Relaxed structures: In0.5Ga0.5As0.0625Sb0.9375/In0.4375Al0.5625As0.6875Sb0.3125 on In0.125Al0.875Sb(001)

Each layer is strained to the substrate's lattice, and an alloy is one quasirandom cell.

A superlattice of the two layers (Al13As17Ga12In23Sb31), relaxed in r2SCAN:
96
Lattice="8.7823 0 0 0 8.7823 0 0 0 36.3684" pbc="T T T"
Ga 0.097 4.382 0.698
Ga 4.339 4.477 0.8
In 0.127 0.003 0.885
Ga 4.274 8.737 0.91
Sb 6.629 4.391 2.138
Sb 2.195 4.345 2.326
Sb 6.493 8.765 2.327
As 2.308 0.059 2.425
Ga 2.255 2.134 3.816
In 6.564 2.247 3.924
In 6.58 6.517 3.942
In 2.228 6.657 3.93
Sb 0.142 2.178 5.406
Sb 4.277 2.276 5.53
Sb 0.013 6.602 5.594
Sb 4.398 6.481 5.673
In 4.365 0.032 7.204
In 0.041 0.061 7.215
In 0.051 4.332 7.183
Ga 4.335 4.335 7.193
Sb 6.487 4.282 8.736
Sb 6.592 0.11 8.859
Sb 2.292 4.381 8.853
Sb 2.203 8.781 8.966
Ga 2.222 2.229 10.395
Ga 6.548 2.226 10.397
Ga 2.229 6.544 10.395
In 6.552 6.561 10.394
Sb -0.001 2.296 11.845
Sb 4.376 2.194 11.935
Sb 0.105 6.487 11.944
Sb 4.278 6.607 12.042
Ga 4.369 4.363 13.448
In 0.114 0.036 13.501
Ga 4.263 0.052 13.52
Ga 0.022 4.356 13.486
Sb 6.561 4.393 14.935
Sb 6.485 8.772 14.949
As 2.289 0.122 15.032
Sb 2.221 4.278 14.98
Ga 2.241 2.113 16.527
In 2.256 6.671 16.469
In 6.539 2.179 16.641
In 6.506 6.594 16.665
Sb 0.126 2.209 18.116
Sb 0.058 6.561 18.163
Sb 4.253 2.145 18.256
Sb 4.298 6.642 18.372
Al 0.065 4.384 19.636
Al 4.316 4.364 19.733
In 0.114 8.781 19.844
Al 4.219 0.036 19.925
Sb 6.612 4.388 21.087
Sb 2.156 4.32 21.266
Sb 6.503 8.762 21.309
As 2.24 0.057 21.445
Al 2.1 2.14 22.795
In 6.682 2.255 22.869
In 6.583 6.501 22.942
In 2.195 6.602 22.929
As 0.128 2.291 24.287
Sb 4.28 2.29 24.306
As 0 6.493 24.437
As 4.387 6.485 24.448
Al 0.046 4.348 25.726
In 0.027 0.053 25.752
Al 4.353 4.45 25.833
In 4.366 8.737 25.849
As 6.606 4.277 27.014
As 2.174 4.389 27.117
As 6.619 0.11 27.218
As 2.158 0.006 27.319
Al 2.099 6.538 28.438
Al 2.187 2.248 28.492
Al 6.587 2.236 28.486
In 6.668 6.541 28.474
As 4.375 2.204 29.806
As 0.004 2.305 29.752
As 0.123 6.493 29.871
Sb 4.273 6.595 29.953
In 0.109 0.036 31.209
Al 4.373 4.244 31.242
Al 0.034 4.374 31.155
Al 4.26 0.165 31.298
Sb 2.179 4.278 32.72
Sb 6.614 4.398 32.662
Sb 6.519 8.779 32.698
As 2.257 0.122 32.779
Al 2.116 2.112 34.248
In 2.236 6.653 34.243
In 6.711 2.198 34.352
In 6.554 6.587 34.423
As 0.16 2.233 35.753
Sb 4.292 2.179 35.788
As 0.069 6.537 35.781
As 4.324 6.633 35.895
